Relaxed structures from a DFT study of these cases:
- the etch reaction AlF3(s) + 2 NH3(g) → AlF3(NH3)2(g) of bulk AlF3 (R-3c)
- the reaction Al* + 3 F* + 2 NH3(g) → AlF3(NH3)2(g) at the added Al atom (originally bonded to 5 F) on α-AlF3(01-12) with one added AlF3 unit
- the reaction Al* + 3 F* → AlF3(g) at the added Al atom (originally bonded to 5 F) on α-AlF3(01-12) with one added AlF3 unit
- the reaction Al(NH3)* + NH3(g) → Al(NH3)2* at the added Al atom (originally bonded to 5 F) on α-AlF3(01-12) with one added AlF3 unit
- the added Al atom (originally bonded to 5 F) carrying 2 NH3 on α-AlF3(01-12) with one added AlF3 unit
- the reaction Al(NH3)2* + 3 F* → AlF3(NH3)2(g) at the added Al atom (originally bonded to 5 F) on α-AlF3(01-12) with one added AlF3 unit
- the added Al atom (originally bonded to 5 F) carrying 1 NH3 on α-AlF3(01-12) with one added AlF3 unit

They can include metastable forms and reference structures, such as a clean host or a free molecule. Learned potentials proposed many of the starting structures, and made any amorphous part.

A slab (Al49F147H6N2), relaxed in r2SCAN+rVV10 with the first 56 atoms held:
204
Lattice="13.872 0 0 0.5614 13.8607 0 0 0 32.5" pbc="T T F"
F 6.68 0.451 6
F 13.616 0.451 6.001
F 3.353 3.916 6
F 10.285 3.914 6.001
F 6.958 7.379 6.001
F 13.898 7.383 6
F 3.633 10.847 6
F 10.57 10.849 6.001
F 1.965 0.369 7.363
F 8.901 0.369 7.363
F 3.991 1.794 7.396
F 10.927 1.794 7.397
F 5.574 3.834 7.363
F 12.509 3.834 7.362
F 0.663 5.26 7.395
F 7.6 5.259 7.396
F 2.246 7.3 7.363
F 9.181 7.299 7.362
F 4.272 8.725 7.396
F 11.207 8.725 7.395
F 5.854 10.765 7.363
F 12.791 10.765 7.363
F 0.944 12.19 7.396
F 7.88 12.19 7.396
Al 0.153 0.141 7.579
Al 7.089 0.141 7.579
Al 3.762 3.606 7.579
Al 10.697 3.606 7.58
Al 0.434 7.072 7.579
Al 7.37 7.071 7.579
Al 4.042 10.536 7.579
Al 10.978 10.537 7.579
Al 3.605 0.18 7.966
Al 10.541 0.18 7.967
Al 0.277 3.646 7.966
Al 7.214 3.645 7.967
Al 3.886 7.111 7.966
Al 10.822 7.111 7.965
Al 0.559 10.576 7.966
Al 7.494 10.576 7.966
F 6.93 1.913 8.076
F 13.866 1.913 8.076
F 2.002 3.298 8.083
F 8.938 3.297 8.086
F 3.603 5.378 8.076
F 10.539 5.378 8.075
F 5.611 6.763 8.085
F 12.546 6.763 8.082
F 7.211 8.843 8.075
F 14.147 8.843 8.077
F 2.283 10.227 8.084
F 9.219 10.228 8.083
F 3.883 12.308 8.076
F 10.819 12.308 8.077
F 5.891 13.693 8.084
F 12.827 13.693 8.084
F 4.146 3.331 9.416
F 11.075 3.344 9.428
F 0.807 6.792 9.413
F 7.747 6.804 9.425
F 11.355 10.271 9.416
F 8.05 13.734 9.413
F 4.401 10.283 9.459
F 1.074 13.758 9.466
F 3.277 0.615 9.6
F 10.251 0.606 9.624
F 13.838 4.046 9.621
F 6.9 4.076 9.615
F 3.572 7.531 9.615
F 10.502 7.531 9.615
F 7.178 11.006 9.611
F 14.121 11.012 9.607
F 5.471 0.605 10.814
F 0.936 8.936 10.843
F 0.672 2.008 10.948
F 7.611 2.026 10.876
F 2.13 4.052 10.872
F 9.067 4.072 10.883
F 4.274 5.474 10.865
F 11.206 5.485 10.896
F 5.736 7.524 10.88
F 12.663 7.523 10.873
F 7.891 8.948 10.874
F 2.415 10.989 10.926
F 9.343 11.004 10.852
F 4.567 12.402 10.899
F 11.492 12.419 10.891
F 12.403 0.607 10.953
Al 7.215 0.282 11.12
Al 3.882 3.739 11.125
Al 10.819 3.744 11.146
Al 0.548 7.202 11.124
Al 7.485 7.215 11.14
Al 11.089 10.678 11.128
Al 0.283 0.268 11.233
Al 4.163 10.666 11.225
Al 3.755 0.274 11.292
Al 7.354 3.755 11.347
Al 4.02 7.204 11.35
Al 0.691 10.666 11.324
Al 7.632 10.681 11.343
Al 10.688 0.286 11.369
Al 0.416 3.739 11.361
Al 10.951 7.217 11.352
F 3.514 2.036 11.605
F 10.423 2.05 11.625
F 5.602 3.424 11.613
F 12.531 3.427 11.624
F 7.101 5.515 11.62
F 14.034 5.505 11.601
F 2.263 6.877 11.601
F 9.2 6.89 11.618
F 3.769 8.953 11.63
F 10.699 8.98 11.608
F 5.896 10.336 11.614
F 12.801 10.345 11.586
F 14.315 12.416 11.627
F 7.385 12.451 11.607
F 2.586 13.799 11.614
F 9.487 13.829 11.618
F 6.89 0.773 12.858
F 3.567 4.2 12.862
F 10.51 4.207 12.888
F 7.181 7.686 12.883
F 14.1 7.66 12.857
F 10.755 11.141 12.863
F 4.268 0.029 12.984
F 0.029 0.679 12.987
F 1.052 10.316 13.021
F 3.907 11.095 12.978
F 11.058 0.012 13.095
F 0.814 3.505 13.081
F 7.747 3.492 13.072
F 4.412 6.879 13.058
F 11.321 6.96 13.082
F 8.06 10.408 13.052
F 2.211 0.733 14.22
F 4.545 9.02 14.309
F 12.91 11.023 14.322
F 6.042 11.106 14.304
F 1.214 12.482 14.301
F 9.069 0.66 14.446
F 4.321 2.177 14.449
F 5.732 4.14 14.395
F 0.942 5.607 14.425
F 7.867 5.639 14.44
F 2.381 7.57 14.38
F 11.447 9.086 14.447
F 8.16 12.581 14.362
Al 7.334 0.446 14.491
F 11.207 2.154 14.453
Al 3.991 3.932 14.506
Al 10.923 3.888 14.535
F 12.663 4.114 14.452
Al 0.645 7.339 14.502
Al 7.569 7.386 14.538
F 9.315 7.592 14.473
Al 11.168 10.824 14.507
Al 0.491 0.357 14.726
Al 3.907 0.43 14.689
Al 4.32 10.749 14.743
Al 0.801 10.777 14.786
Al 10.865 0.397 14.933
Al 0.563 3.855 14.918
Al 7.493 3.893 14.902
Al 11.089 7.334 14.927
Al 4.15 7.36 14.888
Al 7.732 10.84 14.874
F 2.551 10.491 15.049
F 5.678 0.134 15.111
F 12.639 0.086 15.133
F 0.286 2.085 15.124
F 7.174 2.081 15.116
F 2.39 3.558 15.106
F 9.285 3.574 15.107
F 10.777 5.535 15.137
F 3.854 5.55 15.134
F 5.956 7.041 15.123
F 12.888 7.013 15.082
F 0.488 8.981 15.106
F 7.436 9.043 15.138
F 9.538 10.528 15.102
F 11.084 12.454 15.148
F 4.068 12.586 15.06
F 3.528 0.8 16.398
F 4.672 10.569 16.408
F 14.278 11.169 16.395
F 1.76 13.821 16.38
F 10.53 0.793 16.519
F 0.312 4.286 16.508
F 7.165 4.254 16.496
F 3.808 7.735 16.475
F 10.836 7.733 16.524
F 7.46 11.355 16.453
H 1.636 11.512 17.439
H 5.407 12.105 17.375
H 3.2 11 17.519
Al 3.193 13.522 17.501
N 2.554 11.717 17.867
H 5.749 13.614 17.926
N 5.059 12.87 17.967
F 2.289 0.536 18.858
H 2.454 11.585 18.87
H 5.093 12.518 18.921

A slab (Al49F147H6N2), relaxed in r2SCAN+rVV10 with the first 56 atoms held:
204
Lattice="13.872 0 0 0.5614 13.8607 0 0 0 32.5" pbc="T T F"
F 6.68 0.451 6
F 13.616 0.451 6.001
F 3.353 3.916 6
F 10.285 3.914 6.001
F 6.958 7.379 6.001
F 13.898 7.383 6
F 3.633 10.847 6
F 10.57 10.849 6.001
F 1.965 0.369 7.363
F 8.901 0.369 7.363
F 3.991 1.794 7.396
F 10.927 1.794 7.397
F 5.574 3.834 7.363
F 12.509 3.834 7.362
F 0.663 5.26 7.395
F 7.6 5.259 7.396
F 2.246 7.3 7.363
F 9.181 7.299 7.362
F 4.272 8.725 7.396
F 11.207 8.725 7.395
F 5.854 10.765 7.363
F 12.791 10.765 7.363
F 0.944 12.19 7.396
F 7.88 12.19 7.396
Al 0.153 0.141 7.579
Al 7.089 0.141 7.579
Al 3.762 3.606 7.579
Al 10.697 3.606 7.58
Al 0.434 7.072 7.579
Al 7.37 7.071 7.579
Al 4.042 10.536 7.579
Al 10.978 10.537 7.579
Al 3.605 0.18 7.966
Al 10.541 0.18 7.967
Al 0.277 3.646 7.966
Al 7.214 3.645 7.967
Al 3.886 7.111 7.966
Al 10.822 7.111 7.965
Al 0.559 10.576 7.966
Al 7.494 10.576 7.966
F 6.93 1.913 8.076
F 13.866 1.913 8.076
F 2.002 3.298 8.083
F 8.938 3.297 8.086
F 3.603 5.378 8.076
F 10.539 5.378 8.075
F 5.611 6.763 8.085
F 12.546 6.763 8.082
F 7.211 8.843 8.075
F 14.147 8.843 8.077
F 2.283 10.227 8.084
F 9.219 10.228 8.083
F 3.883 12.308 8.076
F 10.819 12.308 8.077
F 5.891 13.693 8.084
F 12.827 13.693 8.084
F 11.077 3.343 9.419
F 0.809 6.808 9.419
F 7.752 6.807 9.421
F 4.428 10.25 9.404
F 11.355 10.273 9.426
F 8.038 13.728 9.419
F 4.115 3.356 9.469
F 1.076 13.751 9.456
F 3.283 0.614 9.604
F 10.244 0.606 9.619
F 6.909 4.069 9.616
F 13.854 4.064 9.616
F 3.568 7.519 9.616
F 10.503 7.544 9.612
F 7.183 11.003 9.615
F 14.107 10.996 9.614
F 4.566 12.395 10.82
F 5.465 0.587 10.85
F 12.403 0.603 10.943
F 0.668 2.01 10.941
F 7.621 2.009 10.878
F 9.069 4.074 10.868
F 4.27 5.468 10.94
F 11.208 5.495 10.874
F 5.735 7.526 10.861
F 12.665 7.545 10.873
F 0.943 8.947 10.879
F 7.882 8.952 10.881
F 2.404 10.98 10.86
F 9.349 11.003 10.887
F 11.496 12.417 10.889
F 2.137 4.059 10.952
Al 7.213 0.279 11.133
Al 10.813 3.751 11.134
Al 0.546 7.21 11.133
Al 7.482 7.205 11.136
Al 4.161 10.665 11.104
Al 11.1 10.68 11.142
Al 0.284 0.27 11.21
Al 3.89 3.726 11.246
Al 3.751 0.262 11.31
Al 0.412 3.753 11.345
Al 4.021 7.199 11.348
Al 10.953 7.22 11.345
Al 0.692 10.671 11.345
Al 7.634 10.678 11.347
Al 10.681 0.291 11.357
Al 7.359 3.743 11.354
F 3.505 1.999 11.636
F 10.42 2.054 11.614
F 5.626 3.388 11.609
F 12.524 3.432 11.595
F 7.104 5.509 11.615
F 14.018 5.524 11.595
F 2.26 6.898 11.613
F 9.201 6.897 11.612
F 3.775 8.976 11.596
F 10.702 8.984 11.616
F 12.812 10.348 11.62
F 5.877 10.356 11.611
F 7.383 12.44 11.616
F 14.32 12.417 11.626
F 2.577 13.776 11.604
F 9.485 13.816 11.612
F 3.835 11.159 12.828
F 6.88 0.735 12.879
F 10.519 4.23 12.872
F 7.172 7.689 12.869
F 14.096 7.679 12.873
F 10.816 11.15 12.891
F 0.04 0.652 12.968
F 3.662 4.109 12.995
F 4.753 13.76 13.014
F 11.038 0.018 13.076
F 0.739 3.545 13.058
F 7.789 3.459 13.058
F 4.431 6.963 13.051
F 11.336 6.951 13.069
F 1.056 10.375 13.08
F 8.043 10.419 13.07
F 5.784 4.127 14.346
F 4.598 9.068 14.333
F 2.177 0.618 14.373
F 9.044 0.662 14.419
F 4.281 2.034 14.358
F 11.209 2.172 14.413
F 7.898 5.63 14.377
F 2.386 7.619 14.361
F 9.323 7.605 14.431
F 11.467 9.097 14.39
Al 4.292 10.778 14.437
F 6.019 11.055 14.353
F 1.234 12.485 14.411
F 8.15 12.559 14.442
Al 7.307 0.442 14.525
Al 10.9 3.908 14.524
F 12.638 4.176 14.484
F 0.925 5.64 14.499
Al 0.654 7.37 14.515
Al 7.579 7.351 14.514
Al 11.189 10.829 14.546
F 12.946 11.027 14.591
Al 0.406 0.381 14.71
Al 3.91 0.362 14.764
Al 4.061 3.83 14.793
Al 10.815 0.423 14.902
Al 0.544 3.87 14.865
Al 7.475 3.888 14.899
Al 4.155 7.322 14.873
Al 11.085 7.352 14.903
Al 0.869 10.782 14.908
Al 7.767 10.8 14.899
F 0.17 2.11 15.017
F 2.287 3.509 15
F 5.671 0.079 15.138
F 12.572 0.057 15.073
F 7.164 2.07 15.144
F 9.287 3.558 15.089
F 3.796 5.596 15.065
F 10.752 5.561 15.136
F 5.963 7.026 15.105
F 12.888 7.06 15.088
F 7.445 9.008 15.118
F 2.688 10.453 15.063
F 9.558 10.501 15.129
F 4.156 12.425 15.102
F 11.033 12.474 15.133
F 0.537 9.002 15.171
F 4.36 3.47 16.429
F 3.857 7.857 16.43
F 0.854 0.231 16.484
F 3.531 0.593 16.515
F 10.519 0.833 16.491
F 0.324 4.157 16.522
F 7.279 4.337 16.487
F 10.83 7.796 16.489
F 7.392 11.211 16.476
F 0.783 11.174 16.552
H 3.034 2.866 17.37
H 1.399 2.953 17.41
H 2.298 11.844 17.367
H 3.939 12.027 17.483
Al 2.117 0.482 17.691
N 2.199 2.439 17.803
N 3.052 12.373 17.832
H 2.207 2.68 18.79
H 2.997 12.131 18.817
F 1.623 0.408 19.293

A slab (Al49F147H6N2), relaxed in r2SCAN+rVV10 with the first 56 atoms held:
204
Lattice="13.872 0 0 0.5614 13.8607 0 0 0 32.5" pbc="T T F"
F 6.68 0.451 6
F 13.616 0.451 6.001
F 3.353 3.916 6
F 10.285 3.914 6.001
F 6.958 7.379 6.001
F 13.898 7.383 6
F 3.633 10.847 6
F 10.57 10.849 6.001
F 1.965 0.369 7.363
F 8.901 0.369 7.363
F 3.991 1.794 7.396
F 10.927 1.794 7.397
F 5.574 3.834 7.363
F 12.509 3.834 7.362
F 0.663 5.26 7.395
F 7.6 5.259 7.396
F 2.246 7.3 7.363
F 9.181 7.299 7.362
F 4.272 8.725 7.396
F 11.207 8.725 7.395
F 5.854 10.765 7.363
F 12.791 10.765 7.363
F 0.944 12.19 7.396
F 7.88 12.19 7.396
Al 0.153 0.141 7.579
Al 7.089 0.141 7.579
Al 3.762 3.606 7.579
Al 10.697 3.606 7.58
Al 0.434 7.072 7.579
Al 7.37 7.071 7.579
Al 4.042 10.536 7.579
Al 10.978 10.537 7.579
Al 3.605 0.18 7.966
Al 10.541 0.18 7.967
Al 0.277 3.646 7.966
Al 7.214 3.645 7.967
Al 3.886 7.111 7.966
Al 10.822 7.111 7.965
Al 0.559 10.576 7.966
Al 7.494 10.576 7.966
F 6.93 1.913 8.076
F 13.866 1.913 8.076
F 2.002 3.298 8.083
F 8.938 3.297 8.086
F 3.603 5.378 8.076
F 10.539 5.378 8.075
F 5.611 6.763 8.085
F 12.546 6.763 8.082
F 7.211 8.843 8.075
F 14.147 8.843 8.077
F 2.283 10.227 8.084
F 9.219 10.228 8.083
F 3.883 12.308 8.076
F 10.819 12.308 8.077
F 5.891 13.693 8.084
F 12.827 13.693 8.084
F 4.145 3.33 9.416
F 11.074 3.343 9.427
F 0.807 6.795 9.414
F 7.748 6.803 9.424
F 11.356 10.271 9.417
F 8.047 13.735 9.415
F 4.4 10.284 9.459
F 1.076 13.756 9.462
F 3.277 0.611 9.602
F 10.248 0.607 9.622
F 13.835 4.049 9.619
F 6.899 4.074 9.615
F 3.572 7.528 9.615
F 10.502 7.533 9.614
F 7.184 11.005 9.612
F 14.124 11.01 9.609
F 5.469 0.604 10.82
F 12.401 0.608 10.947
F 0.669 2.009 10.944
F 7.609 2.024 10.879
F 2.129 4.053 10.87
F 9.065 4.071 10.88
F 4.272 5.47 10.866
F 11.206 5.486 10.891
F 5.737 7.522 10.878
F 12.664 7.526 10.874
F 0.939 8.938 10.85
F 7.896 8.946 10.874
F 2.415 10.988 10.935
F 9.347 11.005 10.86
F 4.567 12.402 10.903
F 11.493 12.42 10.889
Al 7.213 0.281 11.124
Al 3.88 3.737 11.125
Al 10.817 3.746 11.143
Al 0.549 7.204 11.126
Al 7.486 7.214 11.139
Al 11.093 10.679 11.13
Al 0.281 0.269 11.222
Al 4.167 10.663 11.226
Al 3.754 0.273 11.298
Al 7.352 3.754 11.347
Al 4.021 7.2 11.35
Al 0.692 10.668 11.33
Al 7.636 10.678 11.346
Al 10.685 0.287 11.366
Al 0.414 3.742 11.358
Al 10.952 7.217 11.35
F 3.51 2.035 11.602
F 10.422 2.051 11.623
F 5.6 3.422 11.612
F 12.529 3.429 11.623
F 7.101 5.514 11.619
F 14.031 5.507 11.601
F 2.262 6.875 11.601
F 9.201 6.889 11.617
F 3.771 8.949 11.628
F 10.701 8.98 11.61
F 5.901 10.33 11.609
F 12.803 10.346 11.588
F 7.386 12.449 11.609
F 14.314 12.42 11.626
F 2.581 13.801 11.615
F 9.486 13.829 11.618
F 6.888 0.768 12.863
F 3.565 4.187 12.866
F 10.503 4.21 12.884
F 7.182 7.684 12.882
F 14.1 7.663 12.86
F 10.781 11.146 12.868
F 4.257 0.039 12.994
F 13.892 0.678 12.976
F 1.03 10.331 13.034
F 3.92 11.084 12.972
F 11.051 0.019 13.094
F 0.813 3.513 13.076
F 7.743 3.489 13.072
F 4.415 6.87 13.055
F 11.322 6.953 13.079
F 8.068 10.406 13.053
F 2.198 0.727 14.238
F 4.562 9.007 14.303
F 6.052 11.098 14.307
F 1.216 12.489 14.338
F 5.725 4.127 14.4
F 12.656 4.128 14.433
F 0.945 5.612 14.432
F 7.864 5.634 14.435
F 2.385 7.572 14.368
F 11.453 9.084 14.425
F 12.921 11.024 14.414
F 8.161 12.58 14.364
Al 7.323 0.441 14.5
F 9.062 0.665 14.459
F 4.305 2.165 14.479
F 11.203 2.16 14.457
Al 3.983 3.92 14.512
Al 10.917 3.894 14.531
Al 0.65 7.345 14.504
Al 7.569 7.382 14.537
F 9.317 7.586 14.472
Al 11.173 10.822 14.515
Al 0.471 0.373 14.705
Al 3.895 0.409 14.713
Al 4.329 10.738 14.742
Al 0.83 10.771 14.817
Al 10.851 0.402 14.93
Al 0.553 3.865 14.91
Al 7.488 3.889 14.902
Al 11.092 7.336 14.92
Al 4.152 7.355 14.885
Al 7.737 10.835 14.881
F 2.568 10.464 15.017
F 4.07 12.563 15.038
F 5.671 0.127 15.124
F 12.627 0.085 15.124
F 0.257 2.098 15.098
F 7.168 2.079 15.119
F 2.374 3.557 15.108
F 9.282 3.575 15.105
F 3.849 5.542 15.128
F 10.775 5.538 15.143
F 5.958 7.032 15.124
F 12.89 7.014 15.078
F 0.494 8.979 15.125
F 7.441 9.036 15.14
F 9.547 10.517 15.102
F 11.071 12.46 15.144
F 1.132 0.045 16.401
F 3.507 0.771 16.423
F 4.671 10.533 16.403
F 0.514 11.153 16.448
F 10.547 0.791 16.526
F 0.284 4.277 16.503
F 7.171 4.256 16.497
F 3.801 7.717 16.471
F 10.849 7.749 16.517
F 7.488 11.348 16.459
H 4.713 11.774 17.427
Al 3.02 13.729 17.625
H 1.35 11.787 17.701
H 5.498 13.168 17.762
N 4.646 12.658 17.983
N 1.87 12.322 18.421
F 2.34 1.006 18.816
H 2.312 11.645 19.034
H 4.734 12.395 18.961
H 1.167 12.8 18.98
